Relaxed surfaces of Ca12Al14O33 (I-4)

Miller indices refer to the conventional cell with roughly a = 12.0 Å, c = 12.0 Å. A slab's termination, or an adsorbate's site, needn't be the most stable one. Unless it was free, the lattice is the bulk crystal's, which may come from another functional.

A (130) slab (42 Al, 36 Ca and 99 O atoms), relaxed in r2SCAN with the first 62 atoms held:
177
Lattice="11.9032 0 0 -5.9516 18.9765 0 0 0 26.311" pbc="T T F"
O 4.06 8.162 11.21
Ca 4.485 1.323 11.305
O 3.294 3.469 11.341
O 8.251 3.847 11.49
Ca 7.419 6.08 11.493
Al 1.706 2.731 11.587
O 5.087 5.722 11.604
Al 4.672 12.18 11.586
O 2.19 1.023 11.747
O -0.944 14.19 11.735
O 9.713 6.522 11.793
Al -1.706 12.615 11.752
O 0.944 16.262 11.825
Al 7.231 2.565 12.022
O 6.248 11.533 12.071
O 1.892 9.78 12.245
Ca 10.443 4.126 12.254
Al 4.456 4.279 12.35
Al -4.456 18.51 12.333
O -0.757 11.304 12.378
O -3.294 12.861 12.49
Ca 1.461 18.414 12.485
O 5.655 3.051 12.669
O 6.709 8.029 12.734
Ca -3.825 15.181 12.816
Al 0 15.181 12.816
Ca 3.825 15.181 12.816
O 5.952 15.181 12.816
O 3.652 17.65 12.765
O 0.757 3.357 12.899
O 3.652 12.712 12.868
O -0.297 8.335 12.963
Ca 1.461 11.948 13.147
O -3.294 17.501 13.143
O 5.194 0.082 13.254
Al -1.495 7.107 13.283
Al 7.447 11.852 13.3
O 7.843 1.606 13.387
Ca 4.491 7.26 13.378
Al 1.28 8.82 13.61
O -5.655 18.83 13.561
O 3.762 4.864 13.839
O 0.944 14.1 13.807
O 8.141 10.363 13.885
O -0.944 16.172 13.897
Al -1.706 17.747 13.88
O -0.865 5.664 14.029
Al 7.658 8.654 14.046
Al 4.672 18.182 14.046
Ca 1.467 5.306 14.139
O 2.299 7.539 14.142
O 9.246 7.917 14.291
Ca -1.467 10.063 14.327
O 10.011 3.224 14.422
Ca 0.171 1.898 14.714
Ca 5.78 1.898 14.714
Al 8.927 1.898 14.714
O 0.865 10.173 14.685
O 6.817 12.598 14.743
O 10.011 0.571 15.006
Ca 4.485 12.709 15.101
O 3.294 14.855 15.136
O -2.74 10.79 7.666
O 6.788 5.304 7.795
O 7.918 8.373 7.753
Ca -1.702 8.731 7.78
O 2.292 11.538 7.769
Ca 1.546 13.822 7.767
O -0.71 13.214 7.945
Al 7.661 10.059 8.034
O 3.78 13.993 8.048
O 1.099 4.689 8.067
Al 7.276 6.802 8.449
O 8.147 1.426 8.477
O 10.345 3.114 8.474
Al 1.343 10.434 8.543
Al -1.53 11.835 8.511
Ca 4.398 11.922 8.507
Al 9.851 1.47 8.601
O -0.363 10.446 8.686
Al -2.021 18.764 8.67
Ca 8.089 3.915 8.807
O -3.297 17.609 8.791
O 3.365 1.383 8.94
Ca 3 3.78 8.918
O 6.463 10.804 8.929
O -0.359 18.649 8.907
Al -0.07 3.882 9.05
O 10.933 0.301 9.081
O 0.83 15.416 9.075
Ca 1.307 6.599 9.161
O 5.874 15.914 9.187
O 3.383 6.001 9.329
O 8.707 6.196 9.349
Al 7.138 0.318 9.441
Ca 1.215 0.577 9.432
Al 4.559 14.759 9.396
O -0.787 7.785 9.497
Ca -1.268 14.823 9.528
O 1.861 9.151 9.566
O 6.183 7.384 9.724
Al -4.454 16.478 9.737
O 0.93 2.775 10
Al -1.68 6.435 10.145
O -2.234 12.238 10.073
O 2.142 17.991 10.107
O -0.556 5.11 10.214
Al 4.608 6.744 10.257
O 5.131 13.279 10.266
O -3.506 15.14 10.316
Al 1.755 16.242 10.259
Ca 7.424 13.084 10.391
O 3.397 15.572 10.466
O 3.993 10.839 10.614
Ca 4.538 17.575 10.561
O 6.747 1.342 10.842
Al 2.97 9.472 10.923
O -5.032 17.76 10.865
Ca 6.053 9.432 10.961
Ca -0.246 9.538 11.015
Ca -4.468 17.449 15.295
Al -1.257 4.529 15.385
Al 1.732 14.107 15.376
O -3.724 15.246 15.358
O 5.118 17.083 15.378
O 5.215 6.506 15.538
O 6.705 8.779 15.514
O 2.252 12.378 15.52
Al 4.209 5.078 15.571
O -2.242 18.018 15.572
O 0.366 3.913 15.762
Al 7.214 13.937 15.869
O 7.81 2.26 15.975
O 5.08 3.689 16.122
Ca 7.371 10.763 16.144
Al 1.587 10.879 16.139
Ca -1.418 15.605 16.17
Al 4.403 15.702 16.207
O 2.617 5.395 16.289
O -2.245 11.094 16.336
O 5.585 14.362 16.519
O 9.55 4.929 16.591
O 0.661 0.57 16.667
Al 6.199 7.482 16.652
O 5.658 0.839 16.758
O 2.709 9.679 16.757
O 0.927 14.768 16.757
Ca 1.405 7.598 16.884
Ca 7.411 4.411 17.018
O 5.084 11.319 17.036
Al 1.294 4.545 17.145
Al -1.466 18.557 17.087
Ca 4.373 18.604 17.139
O -0.717 8.726 17.197
Al 4.354 9.756 17.174
O 7.633 12.841 17.323
Al 7.246 1.39 17.429
O 7.518 6.68 17.415
O 0.473 11.297 17.383
Ca -2.073 6.855 17.476
O -1.73 13.888 17.489
Al 1.851 1.38 17.571
Al -1.041 10.382 17.562
Al -2.557 12.415 17.577
O 3.752 16.4 17.637
O 0.373 5.897 17.738
O 5.158 8.419 17.745
Ca 1.503 16.921 17.705
O -0.714 17.134 17.696
O 8.262 0.03 17.766
O 1.986 3.059 17.888
O 3.295 0.581 17.98
Ca 4.625 2.615 18.001
Ca 5.684 13.031 18.239
Ca 0.135 13.305 18.232
O 6.756 2.711 18.454
O -1.813 11.402 18.81
